Relaxed structures from a DFT study of CF2 adsorbed on bare C54-TiSi2(001)

They can include metastable forms and reference structures, such as a clean host or a free molecule. Learned potentials proposed many of the starting structures, and made any amorphous part.

A slab (1 C, 2 F, 64 Si and 32 Ti atoms), relaxed in vdW-DF2 with the first 48 atoms held:
99
Lattice="12.8861 0 0 -1.8106 12.8293 0 0 0 23.621" pbc="T T F"
Si 5.096 0.261 5.135
Ti 2.303 0.802 5.135
Si 12.396 1.342 5.135
Si 9.702 1.865 5.135
Ti 6.909 2.405 5.135
Si 4.116 2.946 5.135
Si 1.421 3.468 5.135
Ti 11.515 4.009 5.135
Si 8.722 4.55 5.135
Si 6.028 5.072 5.135
Ti 3.235 5.613 5.135
Si 0.442 6.154 5.135
Si 10.634 6.676 5.135
Ti 7.841 7.217 5.135
Si 5.048 7.757 5.135
Si 2.354 8.28 5.135
Ti -0.44 8.82 5.135
Si 9.654 9.361 5.135
Si 6.959 9.883 5.135
Ti 4.166 10.424 5.135
Si 1.373 10.964 5.135
Si -1.321 11.486 5.135
Ti 8.773 12.027 5.135
Si 5.979 12.568 5.135
Ti 0 0 7.319
Si 10.093 0.541 7.319
Si 7.399 1.063 7.319
Ti 4.606 1.604 7.319
Si 1.813 2.144 7.319
Si 12.005 2.666 7.319
Ti 9.212 3.207 7.319
Si 6.419 3.749 7.319
Si 3.725 4.27 7.319
Ti 0.931 4.811 7.319
Si 11.025 5.352 7.319
Si 8.331 5.873 7.319
Ti 5.538 6.415 7.319
Si 2.745 6.956 7.319
Si 0.05 7.478 7.319
Ti 10.144 8.019 7.319
Si 7.35 8.559 7.319
Si 4.656 9.081 7.319
Ti 1.864 9.622 7.319
Si -0.929 10.163 7.319
Si 9.262 10.685 7.319
Ti 6.469 11.226 7.319
Si 3.677 11.766 7.319
Si 0.982 12.288 7.319
Ti 6.412 0.011 9.466
Si 3.697 0.54 9.513
Si 0.948 1.015 9.482
Ti 11.064 1.606 9.543
Si 8.261 2.173 9.48
Ti 2.781 3.196 9.528
Si -0.017 3.808 9.508
Si 10.201 4.223 9.496
Ti 7.387 4.804 9.545
Si 1.879 5.851 9.456
Si 9.325 6.932 9.495
Si 6.341 7.558 9.491
Ti 3.692 8.014 9.53
Si 0.973 8.503 9.453
Si 10.95 9.112 9.498
Si 5.494 10.239 9.503
Ti 0.018 11.221 9.53
Si 10.116 11.802 9.486
Si 7.448 12.258 9.48
Si 5.552 2.652 9.575
Si 4.682 5.362 9.619
Ti -0.904 6.408 9.615
Ti 8.306 9.606 9.592
Si 2.747 10.62 9.59
Si 7.765 7.127 11.376
Si -0.429 8.941 11.404
Ti 0.54 2.399 11.545
Ti 8.803 0.822 11.571
Si 7.858 3.322 11.63
Si 2.414 4.781 11.586
Ti 9.744 5.541 11.621
Ti 1.458 7.176 11.608
Ti 10.457 10.489 11.635
Ti 2.514 12.093 11.64
Si 11.779 0.211 11.665
Si 6.05 1.325 11.717
Si 3.301 1.714 11.659
Si 10.407 3.023 11.684
Si 4.462 6.613 11.724
Ti 5.785 8.972 11.665
Si 7.647 11.134 11.719
Si 5.233 11.717 11.68
Si -0.334 12.697 11.659
Si -0.071 4.891 11.821
Si 2.874 9.359 11.77
Ti 4.978 3.902 11.925
Si 11.797 6.877 12.54
Si 8.398 9.119 12.615
C 4.161 10.476 12.584
F 5.181 3.928 13.752
F 4.216 10.473 14.034

A slab (1 C, 2 F, 64 Si and 32 Ti atoms), relaxed in optB88-vdW with the first 48 atoms held:
99
Lattice="12.6778 0 0 -1.7814 12.6219 0 0 0 23.2392" pbc="T T F"
Si 5.014 0.257 5.052
Ti 2.265 0.789 5.052
Si 12.195 1.321 5.052
Si 9.545 1.835 5.052
Ti 6.797 2.366 5.052
Si 4.05 2.899 5.052
Si 1.398 3.412 5.052
Ti 11.329 3.945 5.052
Si 8.581 4.476 5.052
Si 5.93 4.99 5.052
Ti 3.183 5.522 5.052
Si 0.434 6.054 5.052
Si 10.462 6.568 5.052
Ti 7.714 7.1 5.052
Si 4.966 7.632 5.052
Si 2.316 8.146 5.052
Ti -0.433 8.677 5.052
Si 9.498 9.21 5.052
Si 6.847 9.723 5.052
Ti 4.099 10.256 5.052
Si 1.351 10.787 5.052
Si -1.299 11.3 5.052
Ti 8.631 11.833 5.052
Si 5.883 12.365 5.052
Ti 0 0 7.201
Si 9.93 0.532 7.201
Si 7.279 1.046 7.201
Ti 4.532 1.578 7.201
Si 1.783 2.11 7.201
Si 11.811 2.623 7.201
Ti 9.063 3.156 7.201
Si 6.315 3.688 7.201
Si 3.665 4.201 7.201
Ti 0.916 4.733 7.201
Si 10.847 5.265 7.201
Si 8.196 5.779 7.201
Ti 5.448 6.311 7.201
Si 2.701 6.843 7.201
Si 0.049 7.357 7.201
Ti 9.98 7.889 7.201
Si 7.231 8.421 7.201
Si 4.581 8.934 7.201
Ti 1.834 9.466 7.201
Si -0.914 9.999 7.201
Si 9.113 10.512 7.201
Ti 6.364 11.045 7.201
Si 3.617 11.576 7.201
Si 0.966 12.089 7.201
Si 8.158 2.087 9.346
Si 1.847 5.786 9.347
Ti 11.766 6.315 9.327
Si 6.347 7.398 9.349
Ti 8.188 9.468 9.332
Si 10 11.534 9.344
Si 3.617 0.514 9.356
Si 0.923 1.037 9.357
Ti 10.888 1.586 9.438
Si 5.472 2.604 9.409
Ti 2.716 3.152 9.423
Si -0.025 3.751 9.367
Si 9.956 4.234 9.35
Ti 7.247 4.742 9.448
Si 4.52 5.252 9.403
Si 9.019 6.903 9.375
Ti 3.644 7.879 9.373
Si 0.868 8.414 9.357
Si 10.919 8.891 9.38
Si 5.423 10.052 9.375
Si 2.777 10.485 9.364
Ti 0.019 11.042 9.41
Si 7.347 12.039 9.375
Ti 4.56 12.618 9.35
Ti 0.392 2.4 11.438
Si 11.382 0.02 11.486
Ti 8.736 0.774 11.474
Si 5.918 1.311 11.542
Si 3.269 1.659 11.483
Si 10.392 3.147 11.51
Si 7.83 3.215 11.474
Si 2.096 4.591 11.47
Ti 9.446 5.582 11.476
Si 6.726 6.305 11.487
Si 4.113 6.469 11.518
Ti 1.366 7.084 11.494
Ti 5.755 8.745 11.477
Si 2.964 9.155 11.488
Si 0.479 9.578 11.517
Ti 10.476 10.198 11.496
Ti 2.391 11.801 11.473
Si -0.508 12.53 11.517
Si -0.506 5.097 11.586
Si 11.353 7.492 11.573
Si 8.546 8.263 11.584
Si 7.718 10.647 11.611
Si 5.227 11.487 11.556
Ti 5.01 3.917 11.703
C 4.092 10.3 12.435
F 5.041 3.922 13.517
F 4.075 10.266 13.853

A slab (64 Si and 32 Ti atoms), relaxed in rev-vdW-DF2 with the first 48 atoms held:
96
Lattice="12.6175 0 0 -1.7729 12.5619 0 0 0 23.1288" pbc="T T F"
Si 4.99 0.255 5.028
Ti 2.255 0.785 5.028
Si 12.138 1.314 5.028
Si 9.5 1.826 5.028
Ti 6.765 2.355 5.028
Si 4.03 2.885 5.028
Si 1.392 3.396 5.028
Ti 11.275 3.926 5.028
Si 8.541 4.455 5.028
Si 5.902 4.967 5.028
Ti 3.168 5.496 5.028
Si 0.432 6.026 5.028
Si 10.412 6.536 5.028
Ti 7.678 7.066 5.028
Si 4.942 7.595 5.028
Si 2.305 8.107 5.028
Ti -0.43 8.636 5.028
Si 9.453 9.166 5.028
Si 6.814 9.677 5.028
Ti 4.08 10.207 5.028
Si 1.344 10.736 5.028
Si -1.293 11.247 5.028
Ti 8.59 11.777 5.028
Si 5.855 12.306 5.028
Ti 0 0 7.167
Si 9.883 0.53 7.167
Si 7.244 1.041 7.167
Ti 4.51 1.571 7.167
Si 1.775 2.1 7.167
Si 11.755 2.611 7.167
Ti 9.02 3.141 7.167
Si 6.285 3.67 7.167
Si 3.647 4.181 7.167
Ti 0.912 4.71 7.167
Si 10.795 5.24 7.167
Si 8.157 5.751 7.167
Ti 5.422 6.281 7.167
Si 2.688 6.811 7.167
Si 0.049 7.322 7.167
Ti 9.932 7.852 7.167
Si 7.197 8.381 7.167
Si 4.559 8.892 7.167
Ti 1.825 9.421 7.167
Si -0.91 9.951 7.167
Si 9.069 10.462 7.167
Ti 6.334 10.992 7.167
Si 3.6 11.521 7.167
Si 0.961 12.032 7.167
Si 3.602 0.501 9.315
Si 0.944 0.989 9.341
Ti 10.82 1.569 9.299
Si 8.077 2.148 9.342
Si 5.419 2.641 9.315
Si 0.002 3.642 9.315
Si 9.965 4.13 9.342
Ti 7.223 4.709 9.299
Si 4.48 5.289 9.34
Si 1.821 5.782 9.315
Si 9.022 6.782 9.315
Si 6.368 7.27 9.34
Ti 3.625 7.85 9.299
Si 0.881 8.429 9.341
Si 10.841 8.922 9.315
Si 5.426 9.922 9.314
Si 2.77 10.412 9.341
Ti 0.028 10.991 9.299
Si 9.901 11.57 9.341
Si 7.244 12.063 9.316
Ti 6.309 0 9.393
Ti 2.711 3.14 9.394
Ti -0.888 6.28 9.393
Ti 8.133 9.421 9.394
Ti 8.485 0.826 11.447
Ti 0.537 2.314 11.444
Ti 4.89 3.968 11.446
Ti 9.558 5.453 11.445
Ti 1.292 7.109 11.447
Ti 5.962 8.594 11.443
Ti 10.311 10.248 11.446
Ti 2.362 11.734 11.445
Si 11.255 0.371 11.532
Si 5.786 1.514 11.461
Si 3.243 1.628 11.459
Si 10.385 2.763 11.531
Si 7.659 3.518 11.532
Si 2.187 4.656 11.459
Si -0.356 4.77 11.46
Si 6.789 5.91 11.53
Si 4.064 6.652 11.529
Si 11.211 7.796 11.461
Si 8.668 7.91 11.46
Si 3.193 9.044 11.531
Si 0.462 9.798 11.532
Si 7.608 10.935 11.461
Si 5.064 11.048 11.458
Si -0.407 12.19 11.53

A slab (64 Si and 32 Ti atoms), relaxed in vdW-DF2 with the first 48 atoms held:
96
Lattice="12.8861 0 0 -1.8106 12.8293 0 0 0 23.621" pbc="T T F"
Si 5.096 0.261 5.135
Ti 2.303 0.802 5.135
Si 12.396 1.342 5.135
Si 9.702 1.865 5.135
Ti 6.909 2.405 5.135
Si 4.116 2.946 5.135
Si 1.421 3.468 5.135
Ti 11.515 4.009 5.135
Si 8.722 4.55 5.135
Si 6.028 5.072 5.135
Ti 3.235 5.613 5.135
Si 0.442 6.154 5.135
Si 10.634 6.676 5.135
Ti 7.841 7.217 5.135
Si 5.048 7.757 5.135
Si 2.354 8.28 5.135
Ti -0.44 8.82 5.135
Si 9.654 9.361 5.135
Si 6.959 9.883 5.135
Ti 4.166 10.424 5.135
Si 1.373 10.964 5.135
Si -1.321 11.486 5.135
Ti 8.773 12.027 5.135
Si 5.979 12.568 5.135
Ti 0 0 7.319
Si 10.093 0.541 7.319
Si 7.399 1.063 7.319
Ti 4.606 1.604 7.319
Si 1.813 2.144 7.319
Si 12.005 2.666 7.319
Ti 9.212 3.207 7.319
Si 6.419 3.749 7.319
Si 3.725 4.27 7.319
Ti 0.931 4.811 7.319
Si 11.025 5.352 7.319
Si 8.331 5.873 7.319
Ti 5.538 6.415 7.319
Si 2.745 6.956 7.319
Si 0.05 7.478 7.319
Ti 10.144 8.019 7.319
Si 7.35 8.559 7.319
Si 4.656 9.081 7.319
Ti 1.864 9.622 7.319
Si -0.929 10.163 7.319
Si 9.262 10.685 7.319
Ti 6.469 11.226 7.319
Si 3.677 11.766 7.319
Si 0.982 12.288 7.319
Si 7.41 12.23 9.448
Ti 6.455 0.004 9.511
Si 3.76 0.544 9.457
Si 0.861 1.13 9.452
Si 8.251 2.175 9.452
Si -0.083 3.774 9.498
Si 10.222 4.262 9.533
Si 1.927 5.856 9.509
Si 9.116 6.923 9.478
Si 0.849 8.596 9.545
Si 11.117 9.086 9.486
Si 5.555 10.176 9.524
Si 2.827 10.662 9.474
Ti 0.026 11.24 9.543
Ti 11.03 1.599 9.557
Si 5.514 2.635 9.563
Ti 2.75 3.218 9.578
Ti 7.352 4.81 9.557
Si 4.516 5.342 9.554
Ti 11.98 6.412 9.574
Si 6.542 7.484 9.562
Ti 3.707 8.011 9.574
Ti 8.344 9.594 9.592
Si 10.186 11.806 9.56
Si 2.294 0.769 11.397
Ti 8.79 0.807 11.497
Si 10.064 7.974 11.485
Ti 0.284 2.346 11.649
Si 7.865 3.203 11.644
Si 1.006 4.766 11.551
Ti 1.42 7.286 11.65
Si 5.266 11.465 11.634
Ti 2.462 12.025 11.584
Si 5.921 1.427 11.72
Si 10.411 3.073 11.728
Ti 5.149 4.007 11.684
Ti 9.527 5.507 11.664
Ti 5.875 8.818 11.668
Si 3.031 9.523 11.671
Si 0.523 9.819 11.726
Ti 10.633 10.446 11.659
Si 8.025 11.334 11.687
Si 11.713 0.147 11.764
Si 6.749 6.332 11.76
Si 4.232 6.46 11.754
Si 2.735 3.094 12.312
Si 11.909 6.417 12.317
Si 8.328 9.221 12.614

A slab (64 Si and 32 Ti atoms), relaxed in optB88-vdW with the first 48 atoms held:
96
Lattice="12.6778 0 0 -1.7814 12.6219 0 0 0 23.2392" pbc="T T F"
Si 5.014 0.257 5.052
Ti 2.265 0.789 5.052
Si 12.195 1.321 5.052
Si 9.545 1.835 5.052
Ti 6.797 2.366 5.052
Si 4.05 2.899 5.052
Si 1.398 3.412 5.052
Ti 11.329 3.945 5.052
Si 8.581 4.476 5.052
Si 5.93 4.99 5.052
Ti 3.183 5.522 5.052
Si 0.434 6.054 5.052
Si 10.462 6.568 5.052
Ti 7.714 7.1 5.052
Si 4.966 7.632 5.052
Si 2.316 8.146 5.052
Ti -0.433 8.677 5.052
Si 9.498 9.21 5.052
Si 6.847 9.723 5.052
Ti 4.099 10.256 5.052
Si 1.351 10.787 5.052
Si -1.299 11.3 5.052
Ti 8.631 11.833 5.052
Si 5.883 12.365 5.052
Ti 0 0 7.201
Si 9.93 0.532 7.201
Si 7.279 1.046 7.201
Ti 4.532 1.578 7.201
Si 1.783 2.11 7.201
Si 11.811 2.623 7.201
Ti 9.063 3.156 7.201
Si 6.315 3.688 7.201
Si 3.665 4.201 7.201
Ti 0.916 4.733 7.201
Si 10.847 5.265 7.201
Si 8.196 5.779 7.201
Ti 5.448 6.311 7.201
Si 2.701 6.843 7.201
Si 0.049 7.357 7.201
Ti 9.98 7.889 7.201
Si 7.231 8.421 7.201
Si 4.581 8.934 7.201
Ti 1.834 9.466 7.201
Si -0.914 9.999 7.201
Si 9.113 10.512 7.201
Ti 6.364 11.045 7.201
Si 3.617 11.576 7.201
Si 0.966 12.089 7.201
Ti 6.338 0 9.333
Ti 2.724 3.156 9.334
Ti -0.891 6.311 9.334
Ti 8.171 9.467 9.334
Si 3.583 0.59 9.382
Si 0.907 1.075 9.356
Ti 10.87 1.577 9.445
Si 8.154 2.08 9.356
Si 5.481 2.565 9.381
Si -0.032 3.746 9.38
Si 9.971 4.233 9.356
Ti 7.255 4.733 9.443
Si 4.539 5.234 9.356
Si 1.866 5.72 9.38
Si 9.031 6.903 9.382
Si 6.357 7.387 9.355
Ti 3.641 7.888 9.446
Si 0.926 8.389 9.355
Si 10.928 8.876 9.382
Si 5.414 10.059 9.378
Si 2.743 10.543 9.357
Ti 0.027 11.044 9.443
Si 9.989 11.544 9.357
Si 7.312 12.033 9.38
Si 11.412 0.03 11.512
Ti 8.701 0.742 11.475
Ti 0.362 2.415 11.475
Si 10.327 3.124 11.511
Si 7.79 3.186 11.514
Ti 5.082 3.894 11.475
Ti 9.431 5.573 11.476
Si 4.187 6.343 11.513
Si 6.723 6.282 11.511
Ti 1.471 7.052 11.474
Ti 5.809 8.727 11.472
Si 3.094 9.433 11.514
Si 0.558 9.496 11.51
Ti 10.527 10.203 11.476
Ti 2.201 11.883 11.477
Si -0.508 12.592 11.513
Si 5.918 1.168 11.6
Si 3.145 1.99 11.601
Si 2.289 4.339 11.591
Si -0.457 5.133 11.595
Si 11.368 7.477 11.602
Si 8.592 8.298 11.598
Si 7.739 10.645 11.595
Si 4.992 11.442 11.592
